Relaxed structures: R-3m CuRhO2(10-14) on F-43m GaP(110)

3 cells of CuRhO2(10-14) on 3 of GaP(110), with [20-2-1] along [1-1-2]; the film is strained by +2.1% and −0.8% in the plane and −0.4% along its normal. The learned potential PET-MAD placed the film on the substrate, for up to three pairs of terminations. DFT then relaxed up to 6 Å on each side of the interface, with the rest of the substrate held and the rest of the film rigid, and the same atoms of each slab alone.

The interface (30 Cu, 30 Ga, 60 O, 30 P and 30 Rh atoms), relaxed in r2SCAN+rVV10:
180
Lattice="3.8427 5.4344 0 -7.6854 5.4344 0 0 0 53.76" pbc="T T F"
P -0.006 1.202 6.58
P -3.849 6.637 6.58
P -0.006 6.637 6.58
Ga -1.927 2.338 7.18
Ga -5.77 7.773 7.18
Ga -1.927 7.773 7.18
Ga 0 0.001 8.629
Ga -3.843 5.435 8.629
Ga -0.001 5.435 8.629
P -5.766 4.078 8.715
P -1.923 4.078 8.715
P 1.919 4.078 8.715
P -0.001 1.336 10.607
Ga -1.92 2.704 10.644
P -3.843 6.77 10.607
P -0.001 6.77 10.607
Ga -5.763 8.138 10.644
Ga -1.92 8.138 10.644
Ga 0 0 12.543
P -5.764 4.076 12.543
P -1.921 4.076 12.543
P 1.921 4.076 12.543
Ga -3.843 5.434 12.543
Ga 0 5.434 12.543
P 0 1.359 14.464
Ga -1.921 2.717 14.464
Ga 1.921 2.717 14.464
P -3.843 6.793 14.464
P 0 6.793 14.464
Ga -1.921 8.152 14.464
Ga 0 0 16.386
P -5.764 4.076 16.386
P -1.921 4.076 16.386
P 1.921 4.076 16.386
Ga -3.843 5.434 16.386
Ga 0 5.434 16.386
P 0 1.359 18.307
Ga -1.921 2.717 18.307
Ga 1.921 2.717 18.307
P -3.843 6.793 18.307
P 0 6.793 18.307
Ga -1.921 8.152 18.307
P 1.91 4.043 20.238
Ga -3.823 5.374 20.207
Ga 0.05 5.443 20.218
Ga 3.804 5.417 20.17
P -1.931 9.507 20.21
P -1.866 4.08 20.319
Ga -1.92 7.983 21.984
P -0.069 1.299 22.08
P -3.944 6.776 22.083
P 0.113 6.869 22.095
Ga 1.818 2.657 22.154
Ga -1.835 2.872 22.445
Ga -3.759 10.442 23.695
Ga 0.653 5.861 24.128
P -2.224 8.696 24.143
P 1.909 3.908 24.173
Ga -3.632 6.203 24.322
P -1.858 4.675 24.404
O -2.071 1.895 24.738
O -4.708 3.994 24.725
O -6.8 6.201 24.84
Rh -2.999 3.346 25.85
Cu -3.643 7.991 25.843
Rh -0.381 1.716 25.978
Rh -5.354 5.497 26.001
Cu -0.922 5.885 25.994
Cu 1.353 4.072 26.317
O 2.42 5.669 26.963
O -0.265 7.312 26.995
O -2.778 9.297 26.979
O -1.56 2.898 27.183
O -3.937 4.615 27.2
O -6.539 6.628 27.269
Cu -0.632 4.182 28.123
Cu -3.078 5.886 28.185
Rh 1.318 6.869 28.2
Cu -5.677 7.884 28.193
Rh -1.24 8.668 28.174
Rh -3.746 10.56 28.211
O 0.289 5.39 29.16
O -2.281 7.211 29.162
O -4.791 9.103 29.165
O -1.01 0.897 29.478
O -3.575 2.659 29.451
O -6.089 4.484 29.458
Cu -2.689 3.924 30.431
Rh 1.811 4.845 30.431
Rh -0.765 6.638 30.424
Rh -3.309 8.46 30.425
Cu -0.148 2.129 30.474
Cu -5.21 5.716 30.452
O 0.77 3.374 31.406
O -1.792 5.185 31.406
O -4.353 6.997 31.406
O 0.753 6.061 31.687
O -1.809 7.873 31.687
O -4.371 9.684 31.687
Cu -2.201 1.883 32.669
Cu -4.763 3.694 32.669
Rh -0.283 4.601 32.671
Cu -7.325 5.506 32.669
Rh -2.845 6.412 32.671
Rh -5.406 8.224 32.671
O -1.317 3.139 33.655
O -3.879 4.951 33.655
O -6.441 6.762 33.655
O 1.228 4.015 33.936
O -1.334 5.827 33.936
O -3.896 7.638 33.936
Rh 0.192 2.555 34.92
Rh -2.37 4.366 34.92
Cu 2.116 5.271 34.917
Rh -4.932 6.178 34.92
Cu -0.446 7.083 34.917
Cu -3.007 8.894 34.917
O -0.842 1.093 35.903
O -3.404 2.905 35.903
O -5.966 4.716 35.903
O -0.86 3.781 36.184
O -3.422 5.592 36.184
O -5.983 7.404 36.184
Rh -1.895 2.32 37.168
Rh -4.457 4.132 37.168
Cu 0.029 5.037 37.166
Rh -7.019 5.943 37.168
Cu -2.533 6.848 37.166
Cu -5.095 8.66 37.166
O 0.913 6.293 38.151
O -1.649 8.105 38.151
O -4.21 9.916 38.151
O -0.385 1.735 38.432
O -2.947 3.546 38.432
O -5.509 5.358 38.432
Cu 0.504 2.991 39.414
Cu -2.058 4.802 39.414
Rh 2.422 5.709 39.416
Cu -4.62 6.614 39.414
Rh -0.14 7.52 39.416
Rh -2.701 9.332 39.416
O 1.388 4.247 40.4
O -1.174 6.059 40.4
O -3.736 7.87 40.4
O 1.37 6.935 40.681
O -1.191 8.746 40.681
O -3.753 10.558 40.681
Cu -1.583 2.756 41.663
Cu -4.145 4.568 41.663
Rh 0.335 5.474 41.665
Cu -6.707 6.379 41.663
Rh -2.227 7.286 41.665
Rh -4.789 9.097 41.665
O -0.698 4.012 42.646
O -3.26 5.823 42.646
O -5.822 7.635 42.646
O 1.856 4.907 42.898
O -0.706 6.719 42.898
O -3.268 8.53 42.898
Cu -1.067 0.779 43.813
Cu -3.628 2.59 43.813
Cu -6.19 4.402 43.813
Rh 0.832 3.461 43.937
Rh -1.73 5.272 43.937
Rh -4.292 7.083 43.937
O -0.186 2.021 44.826
O -2.748 3.833 44.826
O -5.31 5.644 44.826
O -0.167 4.765 45.099
O -2.729 6.576 45.099
O -5.291 8.388 45.099
Cu 0.844 6.196 45.535
Cu -1.718 8.008 45.535
Cu -4.28 9.819 45.535
Rh -1.672 2.638 46.145
Rh -4.234 4.45 46.145
Rh -6.795 6.261 46.145
O -0.458 1.638 47.21
O -3.02 3.45 47.21
O -5.582 5.261 47.21

The strained slab of R-3m CuRhO2(10-14) alone (30 Cu, 60 O and 30 Rh atoms), relaxed in r2SCAN+rVV10:
120
Lattice="3.8427 5.4344 0 -7.6854 5.4344 0 0 0 35.84" pbc="T T F"
O -3.749 5.242 6.847
O -6.284 7.146 6.836
O -0.814 4.079 7.024
Rh -5.202 5.928 7.814
Rh -2.572 4.276 7.93
Rh 0.055 2.442 7.95
Cu -0.521 5.663 7.954
Cu 1.485 4.221 8.403
Cu -3.932 7.838 8.437
O 2.417 5.697 8.797
O -0.227 7.272 8.777
O -2.818 9.217 8.786
O -1.565 2.915 9.09
O -4.174 4.695 9.127
O -6.641 6.503 9.14
Rh 1.317 6.883 9.996
Rh -1.283 8.613 9.956
Rh -3.8 10.496 10.004
Cu -0.618 4.085 10.143
Cu -3.282 5.918 10.156
Cu -5.768 7.743 10.168
O 0.307 5.408 11.028
O -2.284 7.178 11.029
O -4.828 9.039 11.053
O -0.999 0.884 11.29
O -3.593 2.675 11.262
O -6.097 4.452 11.255
Cu -2.693 3.939 12.241
Cu -5.198 5.715 12.236
Cu -0.113 2.131 12.261
Rh 1.82 4.847 12.275
Rh -0.751 6.643 12.265
Rh -3.305 8.453 12.266
O 0.777 3.37 13.245
O -1.785 5.181 13.245
O -4.346 6.993 13.245
O 0.76 6.058 13.527
O -1.802 7.869 13.527
O -4.364 9.68 13.527
Cu -2.194 1.879 14.508
Cu -4.756 3.69 14.508
Rh -0.276 4.597 14.511
Cu -7.318 5.502 14.508
Rh -2.837 6.409 14.511
Rh -5.399 8.22 14.511
O -1.31 3.135 15.494
O -3.872 4.947 15.494
O -6.434 6.758 15.494
O 1.235 4.011 15.775
O -1.327 5.823 15.775
O -3.889 7.634 15.775
Rh 0.199 2.551 16.759
Rh -2.363 4.362 16.759
Cu 2.123 5.267 16.757
Rh -4.925 6.174 16.759
Cu -0.439 7.079 16.757
Cu -3 8.89 16.757
O -0.835 1.089 17.742
O -3.397 2.901 17.742
O -5.959 4.712 17.742
O -0.853 3.777 18.023
O -3.415 5.588 18.023
O -5.976 7.4 18.023
Rh -1.888 2.316 19.007
Rh -4.45 4.128 19.007
Cu 0.036 5.033 19.005
Rh -7.012 5.939 19.007
Cu -2.526 6.844 19.005
Cu -5.088 8.656 19.005
O 0.92 6.289 19.991
O -1.642 8.101 19.991
O -4.204 9.912 19.991
O -0.378 1.731 20.272
O -2.94 3.542 20.272
O -5.502 5.354 20.272
Cu 0.511 2.987 21.253
Cu -2.051 4.798 21.253
Rh 2.429 5.705 21.256
Cu -4.613 6.61 21.253
Rh -0.133 7.516 21.256
Rh -2.695 9.328 21.256
O 1.395 4.243 22.239
O -1.167 6.055 22.239
O -3.729 7.866 22.239
O 1.377 6.931 22.52
O -1.184 8.742 22.52
O -3.746 10.554 22.52
Cu -1.577 2.752 23.502
Cu -4.138 4.564 23.502
Rh 0.342 5.47 23.504
Cu -6.7 6.375 23.502
Rh -2.22 7.282 23.504
Rh -4.782 9.093 23.504
O -0.691 4.008 24.485
O -3.253 5.82 24.485
O -5.815 7.631 24.485
O 1.863 4.904 24.738
O -0.699 6.715 24.738
O -3.261 8.527 24.738
Cu -1.06 0.775 25.652
Cu -3.622 2.586 25.652
Cu -6.183 4.398 25.652
Rh 0.839 3.457 25.776
Rh -1.723 5.268 25.776
Rh -4.285 7.08 25.776
O -0.179 2.017 26.665
O -2.741 3.829 26.665
O -5.303 5.64 26.665
O -0.16 4.761 26.938
O -2.722 6.572 26.938
O -5.284 8.384 26.938
Cu 0.851 6.192 27.375
Cu -1.711 8.004 27.375
Cu -4.273 9.815 27.375
Rh -1.665 2.634 27.985
Rh -4.227 4.446 27.985
Rh -6.788 6.257 27.985
O -0.451 1.635 29.049
O -3.013 3.446 29.049
O -5.575 5.258 29.049
